Relaxed point defects in Zr2Ta2C3 (C2/m)

Each is one defect in a periodic cell, named by the atoms that it adds and removes. Nearby atoms may have rearranged, and its site needn't be the most stable one. Unless it was free, the lattice is the bulk crystal's, which may come from another functional.

One interstitial H atom (C18HTa12Zr12), relaxed in r2SCAN with the lattice free:
43
Lattice="6.8794 4.884 -5.3657 -10.9865 0 0.0296 -6.8794 4.884 5.3657" pbc="T T T"
Zr -0.112 4.878 -4.624
C 3.775 4.883 -4.036
Ta 2.446 3.252 -3.512
Ta -3.052 4.892 -3.489
Ta 2.44 6.51 -3.508
H -4.164 6.51 -2.993
Ta -1.037 3.262 -1.924
Ta -6.537 4.875 -1.908
Ta -1.009 6.51 -1.917
C -2.367 1.626 -1.397
C -7.864 3.254 -1.382
C -2.361 4.885 -1.392
C -7.863 6.51 -1.383
C -2.361 8.135 -1.392
Zr -9.464 1.626 -0.791
Zr -3.974 3.254 -0.795
Zr -9.467 4.879 -0.767
Zr -3.972 6.51 -0.799
Zr -9.467 8.141 -0.767
C -5.484 1.626 -0.026
C 0.013 3.253 -0.042
C -5.483 4.88 -0.027
C 0.015 6.51 -0.034
C -5.483 8.141 -0.027
Zr -1.496 1.626 0.731
Zr -6.991 3.258 0.742
Zr -1.492 4.882 0.734
Zr -6.986 6.51 0.739
Zr -1.492 8.139 0.734
C -8.591 1.626 1.347
C -3.105 3.253 1.33
C -8.578 4.896 1.343
C -3.103 6.51 1.33
C -8.578 8.125 1.343
Ta -9.932 3.244 1.877
Ta -4.434 4.884 1.853
Ta -9.918 6.51 1.872
Ta -7.916 4.874 3.441
Ta -13.417 3.262 3.458
Ta -13.403 6.51 3.453
C -14.743 4.882 3.984
Zr -10.853 4.882 4.571
C -6.866 4.883 5.324

One interstitial O atom (C30OTa20Zr20), relaxed in r2SCAN with the lattice free:
71
Lattice="-4.1067 -8.1488 -5.3788 4.1066 -8.1488 5.3788 -10.9177 0 -0.0222" pbc="T T T"
Zr -11.114 -8.156 -4.725
C -12.675 -9.78 -4.037
C -7.262 -8.156 -4.006
C -12.675 -6.532 -4.037
Ta -8.584 -9.783 -3.483
Ta -3.099 -8.156 -3.49
Ta -8.584 -6.529 -3.483
O -10.268 -8.156 -2.716
Ta -11.984 -13.048 -1.931
Ta -6.53 -11.403 -1.932
Ta -11.952 -9.783 -1.949
Ta -6.518 -8.156 -1.919
Ta -11.952 -6.529 -1.949
Ta -6.53 -4.909 -1.932
Ta -11.984 -3.264 -1.931
C -7.851 -13.044 -1.411
C -2.385 -11.416 -1.393
C -7.86 -9.78 -1.395
C -2.355 -8.156 -1.404
C -7.86 -6.532 -1.395
C -2.385 -4.896 -1.393
C -7.851 -3.268 -1.411
Zr -9.456 -14.677 -0.798
Zr -3.997 -13.044 -0.763
Zr -9.442 -11.429 -0.756
Zr -3.982 -9.789 -0.779
Zr -3.982 -6.523 -0.779
Zr -9.442 -4.883 -0.756
Zr -3.997 -3.268 -0.763
Zr -9.456 -1.635 -0.798
Zr -9.421 -8.156 -0.707
C -5.496 -14.678 -0.018
C -0.029 -13.051 -0.005
C -5.482 -11.41 -0.026
C -0.015 -9.783 -0.013
C -5.483 -8.156 -0.028
C -0.015 -6.529 -0.013
C -5.482 -4.902 -0.026
C -0.029 -3.261 -0.005
C -5.496 -1.634 -0.018
C -0.028 -0.007 -0.003
Zr -1.529 -14.672 0.748
Zr -6.987 -13.032 0.703
Zr -1.514 -11.417 0.732
Zr -6.973 -9.784 0.744
Zr -1.514 -8.156 0.731
Zr -6.973 -6.528 0.744
Zr -1.514 -4.895 0.732
Zr -6.987 -3.28 0.703
Zr -1.529 -1.64 0.748
C -3.111 -9.79 1.342
C -3.111 -6.522 1.342
C -3.126 -13.045 1.362
C -8.578 -11.417 1.358
C -8.561 -8.156 1.393
C -8.578 -4.895 1.358
C -3.126 -3.267 1.362
Ta 1.019 -13.058 1.901
Ta -4.445 -11.413 1.878
Ta 1.018 -9.789 1.916
Ta -4.441 -8.156 1.863
Ta 1.018 -6.523 1.916
Ta -4.445 -4.899 1.878
Ta 1.019 -3.254 1.901
Ta -2.422 -9.789 3.432
Ta -2.422 -6.523 3.432
Ta -7.881 -8.156 3.463
C -3.761 -8.156 3.933
C 1.707 -9.79 4.006
C 1.707 -6.522 4.006
Zr 0.109 -8.156 4.617

One interstitial Cl atom (C30ClTa20Zr20), relaxed in r2SCAN with the lattice free:
71
Lattice="-4.12 -8.1656 -5.4094 4.12 -8.1657 5.4093 -10.9666 0 -0.0121" pbc="T T T"
Zr -11.079 -8.171 -4.689
C -12.673 -9.817 -4.07
C -7.21 -8.162 -4.063
C -12.686 -6.534 -4.066
Ta -3.002 -8.2 -3.563
Ta -8.538 -9.795 -3.533
Ta -8.547 -6.534 -3.545
Cl -4.784 -6.534 -2.738
Ta -11.998 -13.051 -2.007
Ta -11.997 -9.795 -1.954
Ta -11.997 -3.274 -1.954
Ta -6.515 -11.433 -1.936
Ta -6.567 -8.2 -1.913
Ta -11.988 -6.534 -1.942
Ta -6.567 -4.869 -1.913
C -7.843 -13.058 -1.398
C -2.362 -11.427 -1.435
C -7.861 -9.817 -1.418
C -2.358 -8.162 -1.412
C -7.849 -6.534 -1.421
C -2.358 -4.907 -1.412
C -7.861 -3.252 -1.418
Zr -9.455 -14.7 -0.801
Zr -3.983 -13.058 -0.821
Zr -9.458 -11.432 -0.798
Zr -3.953 -9.804 -0.755
Zr -9.456 -8.171 -0.799
Zr -9.456 -4.898 -0.799
Zr -3.953 -3.265 -0.755
Zr -9.458 -1.637 -0.798
Zr -3.863 -6.534 -0.523
C -10.957 -13.07 -0.051
C -10.96 -6.534 -0.054
C -5.455 -14.7 -0.024
C -5.466 -11.431 -0.033
C -10.949 -9.804 -0.045
C -5.458 -8.164 -0.027
C -5.458 -4.905 -0.027
C -10.949 -3.265 -0.045
C -5.466 -1.638 -0.033
Zr -1.585 -14.7 0.457
Zr -6.959 -13.063 0.721
Zr -1.495 -11.431 0.689
Zr -6.957 -9.803 0.72
Zr -6.96 -6.534 0.723
Zr -6.957 -3.266 0.72
Zr -1.495 -1.638 0.689
Zr -1.466 -8.177 0.755
Zr -1.466 -4.892 0.755
C -3.09 -13.073 1.346
C -8.553 -11.417 1.34
C -8.572 -8.176 1.32
C -8.572 -4.892 1.32
C -3.087 -9.808 1.369
C -3.087 -3.261 1.369
C -3.04 -6.534 1.468
Ta 1.118 -13.035 1.847
Ta 1.066 -6.534 1.842
Ta -4.418 -11.439 1.876
Ta 1.067 -9.802 1.87
Ta -4.417 -8.184 1.929
Ta -4.417 -4.885 1.929
Ta 1.067 -3.267 1.87
Ta -7.878 -8.184 3.403
Ta -2.395 -9.802 3.474
Ta -2.394 -6.534 3.502
C 1.711 -6.534 3.876
C 1.758 -9.808 3.975
C -3.723 -8.176 4.011
Zr 0.137 -8.177 4.589
C -6.837 -8.164 5.358

One interstitial F atom (C30FTa20Zr20), relaxed in r2SCAN with the lattice free:
71
Lattice="-4.1118 -8.1589 -5.3493 4.1118 -8.1589 5.3493 -10.999 0 0.0294" pbc="T T T"
Zr -11.074 -8.171 -4.6
C -12.669 -9.817 -3.999
C -7.191 -8.166 -3.987
C -12.704 -6.534 -3.983
Ta -8.539 -9.805 -3.483
Ta -2.977 -8.223 -3.52
Ta -8.533 -6.534 -3.473
F -4.358 -6.534 -2.884
Ta -12.022 -13.052 -1.901
Ta -6.527 -11.438 -1.898
Ta -12.015 -9.805 -1.882
Ta -6.587 -8.206 -1.864
Ta -12.01 -6.534 -1.885
Ta -6.587 -4.862 -1.864
Ta -12.015 -3.262 -1.882
C -7.857 -13.057 -1.368
C -2.355 -11.428 -1.395
C -7.868 -9.796 -1.369
C -2.359 -8.156 -1.402
C -7.874 -6.534 -1.364
C -2.359 -4.911 -1.402
C -7.868 -3.271 -1.369
Zr -9.466 -14.693 -0.772
Zr -3.969 -13.056 -0.786
Zr -9.473 -11.425 -0.779
Zr -3.963 -9.794 -0.774
Zr -9.486 -8.165 -0.761
Zr -9.486 -4.902 -0.761
Zr -3.963 -3.273 -0.774
Zr -9.473 -1.642 -0.779
Zr -3.942 -6.534 -0.666
C -5.465 -14.693 -0.009
C -10.973 -13.068 0.008
C -5.469 -11.425 -0.018
C -10.973 -9.798 0.007
C -5.47 -8.159 -0.026
C -10.982 -6.534 0.008
C -5.47 -4.908 -0.026
C -10.973 -3.27 0.007
C -5.469 -1.642 -0.018
Zr -1.534 -14.693 0.641
Zr -6.963 -13.055 0.749
Zr -1.483 -11.428 0.733
Zr -1.475 -8.167 0.747
Zr -1.475 -4.9 0.747
Zr -1.483 -1.639 0.733
Zr -6.969 -9.8 0.774
Zr -6.978 -6.534 0.764
Zr -6.969 -3.267 0.774
C -3.08 -13.06 1.362
C -8.557 -11.409 1.35
C -3.087 -9.797 1.354
C -8.59 -8.167 1.36
C -3.075 -6.534 1.381
C -8.59 -4.901 1.36
C -3.087 -3.271 1.354
Ta 1.135 -13.003 1.83
Ta -4.427 -11.421 1.867
Ta 1.087 -9.794 1.854
Ta -4.425 -8.173 1.891
Ta 1.078 -6.534 1.853
Ta -4.425 -4.894 1.891
Ta 1.087 -3.273 1.854
Ta -7.91 -8.174 3.449
Ta -2.415 -9.788 3.451
Ta -2.411 -6.534 3.456
C 1.74 -6.534 3.928
C 1.757 -9.798 3.954
C -3.745 -8.169 3.981
Zr 0.143 -8.17 4.563
C -6.861 -8.158 5.357

One interstitial N atom (C30NTa20Zr20), relaxed in r2SCAN with the lattice free:
71
Lattice="-4.1081 -8.1384 -5.3943 4.1081 -8.1384 5.3943 -10.8924 0 -0.0445" pbc="T T T"
Zr -11.066 -8.152 -4.66
C -7.191 -8.141 -4.053
C -12.652 -9.777 -4.048
C -12.692 -6.519 -4.035
Ta -8.503 -9.753 -3.495
Ta -8.526 -6.519 -3.52
Ta -3.179 -8.084 -3.442
N -4.774 -6.519 -2.714
Ta -11.934 -13.026 -1.99
Ta -11.936 -9.753 -1.978
Ta -6.368 -8.084 -1.986
Ta -11.913 -6.519 -1.953
Ta -6.368 -4.954 -1.986
Ta -11.936 -3.284 -1.978
Ta -6.478 -11.395 -1.933
C -7.815 -13.027 -1.393
C -2.36 -11.4 -1.405
C -7.787 -9.777 -1.425
C -2.356 -8.141 -1.375
C -7.747 -6.519 -1.438
C -2.356 -4.897 -1.375
C -7.787 -3.26 -1.425
Zr -9.406 -14.657 -0.781
Zr -3.963 -13.03 -0.794
Zr -9.402 -11.408 -0.769
Zr -9.373 -8.152 -0.813
Zr -9.373 -4.886 -0.813
Zr -9.402 -1.63 -0.769
Zr -3.942 -9.791 -0.738
Zr -3.916 -6.519 -0.702
Zr -3.942 -3.247 -0.738
C -10.904 -13.031 -0.062
C -10.883 -9.769 -0.062
C -10.878 -6.519 -0.063
C -10.883 -3.269 -0.062
C -5.453 -14.657 -0.015
C -5.448 -11.407 -0.017
C -5.427 -8.144 -0.017
C -5.427 -4.893 -0.017
C -5.448 -1.63 -0.017
Zr -1.523 -14.657 0.668
Zr -6.958 -13.024 0.734
Zr -1.497 -11.385 0.704
Zr -6.929 -9.768 0.691
Zr -6.926 -6.519 0.703
Zr -6.929 -3.269 0.691
Zr -1.497 -1.652 0.704
Zr -1.476 -8.146 0.76
Zr -1.476 -4.892 0.76
C -3.083 -13.035 1.341
C -8.544 -11.398 1.346
C -8.516 -8.149 1.315
C -8.516 -4.889 1.315
C -3.079 -9.776 1.371
C -3.061 -6.519 1.42
C -3.079 -3.261 1.371
Ta -4.395 -11.423 1.899
Ta 1.039 -9.781 1.899
Ta -4.397 -8.15 1.911
Ta 1.045 -6.519 1.874
Ta -4.397 -4.888 1.911
Ta 1.039 -3.257 1.899
Ta 0.929 -13.092 1.952
Ta -7.826 -8.15 3.405
Ta -2.37 -9.78 3.461
Ta -2.376 -6.519 3.486
C 1.73 -6.519 3.941
C 1.748 -9.776 3.989
C -3.707 -8.149 4.001
Zr 0.145 -8.146 4.601
C -6.796 -8.144 5.333

One interstitial B atom (BC30Ta20Zr20), relaxed in r2SCAN with the lattice free:
71
Lattice="-4.1193 -8.1392 -5.4003 4.1193 -8.1392 5.4003 -10.9232 0 -0.0436" pbc="T T T"
Zr -11.098 -8.154 -4.66
C -12.679 -9.786 -4.052
C -7.23 -8.147 -4.068
C -12.717 -6.519 -4.036
Ta -8.524 -9.753 -3.504
Ta -8.551 -6.519 -3.531
Ta -3.191 -8.07 -3.444
B -4.787 -6.519 -2.717
Ta -11.966 -13.02 -1.997
Ta -11.972 -9.753 -1.973
Ta -6.382 -8.07 -1.99
Ta -6.382 -4.968 -1.99
Ta -11.972 -3.285 -1.973
Ta -6.499 -11.39 -1.932
Ta -11.946 -6.519 -1.947
C -7.834 -13.028 -1.392
C -2.372 -11.397 -1.409
C -7.818 -9.786 -1.426
C -2.343 -8.147 -1.366
C -7.78 -6.519 -1.441
C -2.343 -4.892 -1.366
C -7.818 -3.252 -1.426
Zr -9.434 -14.658 -0.786
Zr -3.985 -13.024 -0.809
Zr -9.428 -11.412 -0.769
Zr -9.399 -8.154 -0.818
Zr -9.399 -4.885 -0.818
Zr -9.428 -1.626 -0.769
Zr -3.955 -9.781 -0.741
Zr -3.896 -6.519 -0.657
Zr -3.955 -3.258 -0.741
C -10.932 -13.028 -0.085
C -10.916 -9.776 -0.062
C -10.904 -6.519 -0.063
C -10.916 -3.263 -0.062
C -5.473 -14.658 -0.014
C -5.462 -11.402 -0.015
C -5.446 -8.15 0.008
C -5.446 -4.889 0.008
C -5.462 -1.636 -0.015
Zr -1.559 -14.659 0.623
Zr -6.978 -13.024 0.74
Zr -1.5 -11.397 0.708
Zr -6.95 -9.766 0.692
Zr -6.944 -6.519 0.708
Zr -6.95 -3.273 0.692
Zr -1.499 -1.642 0.708
Zr -1.47 -8.154 0.775
Zr -1.47 -4.885 0.775
C -3.111 -13.031 1.332
C -8.559 -11.391 1.349
C -8.543 -8.149 1.315
C -8.543 -4.889 1.315
C -3.082 -9.781 1.375
C -3.071 -6.519 1.438
C -3.082 -3.258 1.375
Ta -4.405 -11.424 1.896
Ta 1.045 -9.788 1.899
Ta -4.412 -8.158 1.92
Ta 1.049 -6.519 1.867
Ta -4.412 -4.88 1.92
Ta 1.045 -3.251 1.899
Ta 0.928 -13.108 1.956
Ta -7.846 -8.158 3.403
Ta -2.38 -9.788 3.468
Ta -2.384 -6.519 3.5
C 1.736 -6.519 3.928
C 1.747 -9.781 3.992
C -3.715 -8.149 4.008
Zr 0.135 -8.154 4.592
C -6.812 -8.15 5.315
